Relaxed structures: Cmcm ZrSi2(001) on Pm-3m Ba3SnO(110)

3 cells of ZrSi2(001) on 2 of Ba3SnO(110), with [310] along [1-11]; the film is strained by +3.8% and −1.5% in the plane and −0.3% along its normal. The learned potential PET-MAD placed the film on the substrate, for up to three pairs of terminations. DFT then relaxed up to 6 Å on each side of the interface, with the rest of the substrate held and the rest of the film rigid, and the same atoms of each slab alone.

The interface (18 Ba, 6 O, 42 Si, 6 Sn and 21 Zr atoms), relaxed in r2SCAN+rVV10:
93
Lattice="5.4378 7.6901 0 -5.4378 7.6901 0 0 0 38.4" pbc="T T F"
Ba -2.723 6.254 7.139
Ba 2.715 6.254 7.139
Ba -0.005 3.695 8.488
Ba -0.005 11.385 8.488
O -2.721 4.202 8.585
O 2.717 4.202 8.585
Sn -0.002 7.58 8.805
Sn -0.002 15.27 8.805
Ba -2.719 9.461 10.355
Ba 2.719 9.461 10.355
Ba -2.719 5.558 10.771
Ba 2.719 5.558 10.771
Ba 0 0 12.479
Sn 0 3.845 12.479
O -2.719 7.69 12.479
Ba 0 7.69 12.479
O 2.719 7.69 12.479
Sn 0 11.535 12.479
Ba -2.778 5.525 14.266
Ba 2.787 5.513 14.255
Ba 2.807 9.501 14.612
Ba -2.845 9.496 14.656
O -2.629 3.922 16.128
O 2.721 3.916 16.121
Sn -0.035 15.197 16.136
Ba -0.031 11.315 16.572
Ba -0.073 3.436 16.918
Sn -0.053 8.111 17.74
Ba -2.854 5.913 17.913
Ba 2.757 5.899 17.902
Si -1.854 3.729 20.035
Si 1.712 3.733 20.035
Si -0.071 11.635 19.965
Si -0.07 7.147 20.217
Zr -1.87 9.358 20.167
Zr 1.728 9.356 20.169
Zr -0.071 1.613 20.271
Si -3.732 7.308 20.463
Si 3.59 7.306 20.462
Zr -0.072 4.893 21.884
Si -0.071 10.298 21.919
Zr -1.9 12.623 21.914
Zr 1.758 12.624 21.913
Si 1.752 2.505 22.006
Si -1.85 7.166 21.956
Si 1.707 7.165 21.955
Si 3.544 10.194 22.008
Si -0.071 14.843 22.069
Zr -0.071 1.675 23.835
Si -1.882 4.082 23.788
Si 1.739 4.082 23.788
Si -3.677 7.149 23.845
Si -0.071 7.144 23.803
Si 3.535 7.149 23.845
Zr -1.863 9.37 23.806
Zr 1.72 9.369 23.806
Si -0.071 11.769 23.778
Si 1.741 2.547 25.632
Zr -0.071 4.973 25.632
Si -1.884 7.168 25.631
Si 1.741 7.168 25.631
Si -0.071 10.237 25.632
Si 3.554 10.237 25.632
Zr -1.884 12.663 25.632
Zr 1.741 12.663 25.632
Si -0.071 14.858 25.631
Zr -0.071 1.66 27.437
Si -3.695 7.144 27.419
Si -0.07 7.144 27.419
Si 3.556 7.144 27.419
Zr -1.884 9.35 27.437
Zr 1.741 9.35 27.437
Si -1.884 4.141 27.46
Si 1.741 4.141 27.46
Si -0.071 11.831 27.46
Si 1.742 2.608 29.253
Si -1.882 7.157 29.304
Si 1.743 7.157 29.304
Si -0.07 10.298 29.253
Si 3.555 10.298 29.253
Si -0.07 14.847 29.304
Zr -0.071 4.939 29.372
Zr -1.883 12.629 29.372
Zr 1.742 12.629 29.372
Zr -0.07 1.676 30.981
Si -3.692 7.253 30.956
Si -0.067 7.253 30.956
Si 3.558 7.253 30.956
Zr -1.882 9.366 30.981
Zr 1.743 9.366 30.981
Si -1.88 3.794 31.276
Si 1.745 3.794 31.276
Si -0.068 11.484 31.276

The strained slab of Cmcm ZrSi2(001) alone (42 Si and 21 Zr atoms), relaxed in r2SCAN+rVV10:
63
Lattice="5.4378 7.6901 0 -5.4378 7.6901 0 0 0 25.6" pbc="T T F"
Si -1.887 3.777 7.173
Si 1.738 3.777 7.173
Si -0.075 11.467 7.173
Zr -0.074 1.683 7.417
Si -3.7 7.218 7.413
Si -0.075 7.218 7.413
Si 3.551 7.218 7.413
Zr -1.887 9.373 7.417
Zr 1.738 9.373 7.417
Zr -0.074 4.908 9.044
Zr -1.887 12.598 9.044
Zr 1.738 12.598 9.044
Si -1.887 7.157 9.091
Si 1.738 7.157 9.091
Si -0.074 14.847 9.091
Si 1.738 2.54 9.168
Si -0.075 10.23 9.168
Si 3.551 10.23 9.168
Zr -0.075 1.661 10.989
Si -1.887 4.074 10.954
Si 1.738 4.074 10.954
Si -3.7 7.128 10.951
Si -0.074 7.128 10.951
Si 3.551 7.128 10.951
Zr -1.887 9.351 10.989
Zr 1.738 9.351 10.989
Si -0.074 11.764 10.954
Si 1.738 2.535 12.802
Zr -0.075 4.961 12.802
Si -1.887 7.156 12.801
Si 1.738 7.156 12.801
Si -0.075 10.225 12.802
Si 3.551 10.225 12.802
Zr -1.887 12.651 12.802
Zr 1.738 12.651 12.802
Si -0.075 14.846 12.801
Zr -0.074 1.648 14.607
Si -1.887 4.129 14.63
Si 1.738 4.129 14.63
Si -3.698 7.133 14.589
Si -0.073 7.133 14.589
Si 3.552 7.133 14.589
Zr -1.887 9.338 14.607
Zr 1.738 9.338 14.607
Si -0.074 11.82 14.63
Si 1.739 2.596 16.422
Si -0.074 10.286 16.422
Si 3.552 10.286 16.422
Zr -0.074 4.927 16.542
Si -1.886 7.145 16.474
Si 1.74 7.145 16.474
Zr -1.887 12.617 16.542
Zr 1.738 12.617 16.542
Si -0.073 14.835 16.474
Si -3.695 7.241 18.126
Si -0.07 7.241 18.126
Si 3.555 7.241 18.126
Zr -0.073 1.664 18.151
Zr -1.885 9.354 18.151
Zr 1.74 9.354 18.151
Si -1.883 3.782 18.446
Si 1.742 3.782 18.446
Si -0.071 11.472 18.446
